Relaxed point defects in Rb2CeO3 (C2/m)

Each is one defect in a periodic cell, named by the atoms that it adds and removes. Nearby atoms may have rearranged, and its site needn't be the most stable one. Unless it was free, the lattice is the bulk crystal's, which may come from another functional.

O in place of one Ce atom (Ce7O25Rb16, charge +2, atomic moments summing to 1.7 μB), loosely relaxed in r2SCAN:
48
Lattice="-5.3531 -5.4988 6.5682 -5.3531 5.4988 6.5682 -7.3989 -5.4988 -6.5572" pbc="T T T"
O -8.485 -5.297 -3.711
O -9.189 -3.193 -2.451
O -10.152 -7.654 -2.143
O -10.416 -3.217 -1.792
O -8.156 -2.999 -1.611
Rb -9.336 -5.47 -0.097
Rb -3.149 -1.793 -0.078
Rb -12.707 -3.849 -0.013
Rb -12.611 -10.671 0.071
Rb -6.297 0.04 0.122
Rb -6.325 -3.678 0.211
Rb -9.768 -1.543 0.352
O -1.788 -0.349 1.847
O -11.407 -8.665 1.869
O -11.135 -5.427 1.945
O -8.606 -3.32 2.097
O -11.865 -2.249 2.112
O -5.429 -2.085 2.119
O -8.168 -0.029 2.173
Ce -10.358 -7.322 2.997
Ce -13.751 -2.319 3.202
Ce -10.488 -3.735 3.299
Ce -4.272 -3.621 3.307
Ce -7.356 1.801 3.265
Rb -13.696 -5.94 3.424
Ce -7.418 -1.805 3.365
Rb -10.878 0.107 3.446
Rb -4.119 0.061 3.388
Rb -7.426 -5.447 3.57
O -16.343 -5.406 4.441
O -9.303 2.211 4.376
O -10.043 -5.607 4.485
O -12.49 -3.483 4.537
O -9.373 -2.216 4.529
O -6.702 -0.006 4.493
O -6.112 3.276 4.481
O -6.088 -3.234 4.583
Rb -14.75 -3.788 6.518
Rb -8.62 0.126 6.501
Rb -11.614 -1.752 6.59
Rb -8.524 -3.79 6.677
Rb -5.6 -1.657 6.806
O -8.134 -1.824 8.43
O -13.806 -2.07 8.525
O -10.87 -3.384 8.574
O -7.611 1.94 8.569
O -10.46 0.168 8.652
Ce -9.726 -1.686 9.703

O in place of one Ce atom (Ce7O25Rb16, charge +1, atomic moments summing to 0.9 μB), loosely relaxed in r2SCAN:
48
Lattice="-5.3531 -5.4988 6.5682 -5.3531 5.4988 6.5682 -7.3989 -5.4988 -6.5572" pbc="T T T"
O -8.49 -5.387 -3.729
O -9.202 -3.285 -2.447
O -10.189 -7.697 -2.125
O -10.455 -3.221 -1.77
O -8.147 -3.041 -1.589
Rb -9.369 -5.459 -0.192
Rb -3.197 -1.83 -0.077
Rb -12.713 -3.816 -0.015
Rb -6.271 0.019 0.134
Rb -12.581 -10.651 0.206
Rb -6.368 -3.697 0.261
Rb -9.749 -1.555 0.325
O -11.342 -8.602 1.803
O -1.855 -0.489 1.774
O -11.153 -5.406 1.931
O -8.597 -3.308 2.136
O -11.835 -2.241 2.097
O -5.45 -2.089 2.136
O -8.162 -0.017 2.156
Ce -10.325 -7.278 2.958
Ce -13.783 -2.264 3.15
Ce -7.347 1.802 3.247
Ce -10.526 -3.697 3.303
Ce -4.273 -3.63 3.34
Rb -13.696 -5.961 3.45
Ce -7.413 -1.781 3.381
Rb -4.044 0.076 3.361
Rb -10.95 0.156 3.431
Rb -7.417 -5.453 3.632
O -9.303 2.212 4.343
O -10.058 -5.576 4.492
O -16.348 -5.422 4.477
O -12.499 -3.437 4.529
O -9.377 -2.18 4.546
O -6.691 0.02 4.505
O -6.108 3.267 4.467
O -6.109 -3.22 4.612
Rb -14.704 -3.796 6.504
Rb -8.637 0.132 6.488
Rb -11.582 -1.751 6.596
Rb -8.48 -3.806 6.7
Rb -5.59 -1.625 6.789
O -8.138 -1.796 8.404
O -13.761 -2.046 8.502
O -10.852 -3.395 8.562
O -7.634 1.905 8.586
O -10.46 0.16 8.672
Ce -9.695 -1.692 9.718

O in place of one Ce atom (Ce7O25Rb16, charge -1, atomic moments summing to 0.8 μB), loosely relaxed in r2SCAN:
48
Lattice="-5.3531 -5.4988 6.5682 -5.3531 5.4988 6.5682 -7.3989 -5.4988 -6.5572" pbc="T T T"
O -10.52 -7.707 -2.086
O -7.918 -2.935 -2.003
O -7.806 -6.155 -1.885
O -10.955 -3.099 -1.789
O -6.945 -2.027 -1.681
Rb -9.675 -5.147 -0.303
Rb -3.419 -1.873 -0.026
Rb -9.664 -1.583 0.081
Rb -6.302 0.037 0.068
Rb -12.606 -10.721 0.209
Rb -6.539 -3.98 0.195
O -11.414 -8.591 1.77
O -1.788 -0.638 1.78
O -11.251 -5.439 1.933
O -8.519 -7.594 1.966
O -8.688 -3.296 2.016
O -11.811 -2.206 2.042
O -5.56 -2.186 2.059
O -8.205 -0.029 2.07
Ce -10.451 -7.283 3.02
Rb -13.825 -5.89 3.187
Ce -10.636 -3.668 3.214
Ce -13.849 -2.013 3.235
Rb -4.06 0.09 3.23
Ce -7.438 1.793 3.219
Ce -4.301 -3.682 3.338
Ce -7.475 -1.807 3.287
Rb -10.885 0.122 3.319
Rb -7.475 -5.447 3.399
O -10.008 -5.521 4.431
O -12.602 -3.552 4.385
O -9.332 2.161 4.354
O -6.255 3.369 4.423
O -16.367 -5.454 4.524
O -9.383 -2.203 4.499
O -6.753 -0.013 4.465
O -6.226 -3.273 4.564
Rb -14.717 -3.697 6.45
Rb -8.404 -3.898 6.536
Rb -11.562 -1.87 6.549
Rb -5.309 -1.571 6.484
Rb -8.684 0.056 6.465
Rb -5.591 1.824 6.6
O -8.262 -1.945 8.333
O -10.947 -3.469 8.613
O -10.404 0.032 8.686
O -7.696 1.963 8.663
Ce -9.689 -1.834 9.86
